Relaxed structures: CsAg2F3

In CsAg2F3, every Ag atom was replaced by Li, Cu or Au. Each began in the structure of CsAg2F3, and the atoms and the lattice relaxed within its symmetry.

CsAg2F3 (Immm), relaxed in r2SCAN (our DFT code):
{"group": "Immm", "cell": {"a": 3.853, "b": 4.783, "c": 12.386}, "sites": [["Ag", "4i", 0, 0, 0.313], ["Cs", "2a", 0, 0, 0], ["F", "2c", 0, 0, 0.5], ["F", "4j", 0, 0.5, 0.3068]]}

CsAg2F3 (Immm), relaxed in vdW-DF3-opt2 (Quantum ESPRESSO):
{"group": "Immm", "cell": {"a": 3.783, "b": 4.803, "c": 12.522}, "sites": [["Ag", "4i", 0, 0, 0.3149], ["Cs", "2a", 0, 0, 0], ["F", "2c", 0, 0, 0.5], ["F", "4j", 0, 0.5, 0.3096]]}

CsAg2F3 (Immm), relaxed in LDA (VASP):
{"group": "Immm", "cell": {"a": 3.689, "b": 4.659, "c": 12.098}, "sites": [["Ag", "4i", 0, 0, 0.3143], ["Cs", "2a", 0, 0, 0], ["F", "2c", 0, 0, 0.5], ["F", "4j", 0, 0.5, 0.3086]]}

CsAg2F3 (Immm), relaxed in r2SCAN+SOC (our DFT code):
{"group": "Immm", "cell": {"a": 3.853, "b": 4.782, "c": 12.384}, "sites": [["Ag", "4i", 0, 0, 0.313], ["Cs", "2a", 0, 0, 0], ["F", "2c", 0, 0, 0.5], ["F", "4j", 0, 0.5, 0.3068]]}

CsAg2F3 (Immm), relaxed in WC (SIESTA):
{"group": "Immm", "cell": {"a": 3.645, "b": 4.746, "c": 12.426}, "sites": [["Ag", "4i", 0, 0, 0.3145], ["Cs", "2a", 0, 0, 0], ["F", "2c", 0, 0, 0.5], ["F", "4j", 0, 0.5, 0.3133]]}

CsLi2F3 (Immm), unstable to distortion according to a learned potential, relaxed in r2SCAN (our DFT code):
{"group": "Immm", "cell": {"a": 4.008, "b": 4.01, "c": 10.031}, "sites": [["Cs", "2a", 0, 0, 0], ["F", "2c", 0, 0, 0.5], ["F", "4j", 0, 0.5, 0.25], ["Li", "4i", 0, 0, 0.3086]]}

CsLi2F3 (started in Immm), unstable to distortion according to a learned potential, relaxed in PBEsol (our DFT code):
{"group": "I4/mmm", "cell": {"a": 3.986, "c": 10.039}, "sites": [["Cs", "2a", 0, 0, 0], ["F", "2b", 0, 0, 0.5], ["F", "4d", 0, 0.5, 0.25], ["Li", "4e", 0, 0, 0.3085]]}

CsLi2F3 (started in Immm), unstable to distortion according to a learned potential, relaxed in r2SCAN+SOC (our DFT code):
{"group": "I4/mmm", "cell": {"a": 4.008, "c": 10.031}, "sites": [["Cs", "2a", 0, 0, 0], ["F", "2b", 0, 0, 0.5], ["F", "4d", 0, 0.5, 0.25], ["Li", "4e", 0, 0, 0.3086]]}

CsLi2F3 (Immm), unstable to distortion according to a learned potential, relaxed in HSE06 (our DFT code):
{"group": "Immm", "cell": {"a": 4.022, "b": 4.024, "c": 10.132}, "sites": [["Cs", "2a", 0, 0, 0], ["F", "2c", 0, 0, 0.5], ["F", "4j", 0, 0.5, 0.25], ["Li", "4i", 0, 0, 0.3093]]}

CsLi2F3 (Immm), unstable to distortion according to a learned potential, relaxed in WC (SIESTA):
{"group": "Immm", "cell": {"a": 3.965, "b": 3.968, "c": 10.032}, "sites": [["Cs", "2a", 0, 0, 0], ["F", "2c", 0, 0, 0.5], ["F", "4j", 0, 0.5, 0.2501], ["Li", "4i", 0, 0, 0.3083]]}

CsCu2F3 (Immm), unstable to distortion according to a learned potential, relaxed in PBEsol (our DFT code) (doubtful: two programs disagree under PBEsol):
{"group": "Immm", "cell": {"a": 3.829, "b": 4.596, "c": 11.249}, "sites": [["Cs", "2a", 0, 0, 0], ["Cu", "4i", 0, 0, 0.3098], ["F", "2c", 0, 0, 0.5], ["F", "4j", 0, 0.5, 0.2155]]}

CsCu2F3 (Immm), unstable to distortion according to a learned potential, relaxed in HSE06 (our DFT code):
{"group": "Immm", "cell": {"a": 3.887, "b": 4.562, "c": 12.076}, "sites": [["Cs", "2a", 0, 0, 0], ["Cu", "4i", 0, 0, 0.3156], ["F", "2c", 0, 0, 0.5], ["F", "4j", 0, 0.5, 0.2036]]}

CsAu2F3 (Immm), unstable to distortion according to a learned potential, relaxed in PBEsol (our DFT code) (doubtful: two programs disagree under PBEsol):
{"group": "Immm", "cell": {"a": 4.013, "b": 4.117, "c": 14.751}, "sites": [["Au", "4i", 0, 0, 0.3199], ["Cs", "2a", 0, 0, 0], ["F", "2c", 0, 0, 0.5], ["F", "4j", 0, 0.5, 0.3367]]}

CsAu2F3 (Immm), unstable to distortion according to a learned potential, relaxed in vdW-DF3-opt2 (Quantum ESPRESSO):
{"group": "Immm", "cell": {"a": 3.942, "b": 4.223, "c": 14.646}, "sites": [["Au", "4i", 0, 0, 0.3215], ["Cs", "2a", 0, 0, 0], ["F", "2c", 0, 0, 0.5], ["F", "4j", 0, 0.5, 0.3354]]}

CsAu2F3 (Immm), unstable to distortion according to a learned potential, relaxed in LDA (VASP):
{"group": "Immm", "cell": {"a": 3.856, "b": 4.14, "c": 13.925}, "sites": [["Au", "4i", 0, 0, 0.3193], ["Cs", "2a", 0, 0, 0], ["F", "2c", 0, 0, 0.5], ["F", "4j", 0, 0.5, 0.3347]]}

CsAu2F3 (Immm), unstable to distortion according to a learned potential, relaxed in r2SCAN+SOC (our DFT code):
{"group": "Immm", "cell": {"a": 4.071, "b": 4.118, "c": 15.06}, "sites": [["Au", "4i", 0, 0, 0.3216], ["Cs", "2a", 0, 0, 0], ["F", "2c", 0, 0, 0.5], ["F", "4j", 0, 0.5, 0.3352]]}

CsAu2F3 (Immm), unstable to distortion according to a learned potential, relaxed in HSE06 (our DFT code) (doubtful: it relaxed to a cell whose proportions differ from the given one's by over 8%):
{"group": "Immm", "cell": {"a": 4.115, "b": 4.132, "c": 16.677}, "sites": [["Au", "4i", 0, 0, 0.331], ["Cs", "2a", 0, 0, 0], ["F", "2c", 0, 0, 0.5], ["F", "4j", 0, 0.5, 0.1647]]}

CsAu2F3 (Immm), held on the lattice of CsAg2F3, relaxed in r2SCAN (our DFT code):
{"group": "Immm", "cell": {"a": 3.853, "b": 4.783, "c": 12.386}, "sites": [["Au", "4i", 0, 0, 0.3145], ["Cs", "2a", 0, 0, 0], ["F", "2c", 0, 0, 0.5], ["F", "4j", 0, 0.5, 0.3193]]}

CsAu2F3 (Immm), held on the lattice of CsAg2F3, relaxed in PBEsol (our DFT code):
{"group": "Immm", "cell": {"a": 3.822, "b": 4.755, "c": 12.29}, "sites": [["Au", "4i", 0, 0, 0.3144], ["Cs", "2a", 0, 0, 0], ["F", "2c", 0, 0, 0.5], ["F", "4j", 0, 0.5, 0.32]]}

CsAu2F3 (Immm), held on the lattice of CsAg2F3, relaxed in r2SCAN+SOC (our DFT code):
{"group": "Immm", "cell": {"a": 3.853, "b": 4.782, "c": 12.384}, "sites": [["Au", "4i", 0, 0, 0.3147], ["Cs", "2a", 0, 0, 0], ["F", "2c", 0, 0, 0.5], ["F", "4j", 0, 0.5, 0.3195]]}

CsAu2F3 (Immm), held on the lattice of CsAg2F3, relaxed in HSE06 (our DFT code):
{"group": "Immm", "cell": {"a": 3.935, "b": 4.861, "c": 12.507}, "sites": [["Au", "4i", 0, 0, 0.3154], ["Cs", "2a", 0, 0, 0], ["F", "2c", 0, 0, 0.5], ["F", "4j", 0, 0.5, 0.3163]]}

CsAu2F3 (Immm), held on the lattice of CsAg2F3, relaxed in WC (SIESTA):
{"group": "Immm", "cell": {"a": 3.645, "b": 4.747, "c": 12.426}, "sites": [["Au", "4i", 0, 0, 0.3139], ["Cs", "2a", 0, 0, 0], ["F", "2c", 0, 0, 0.5], ["F", "4j", 0, 0.5, 0.3237]]}
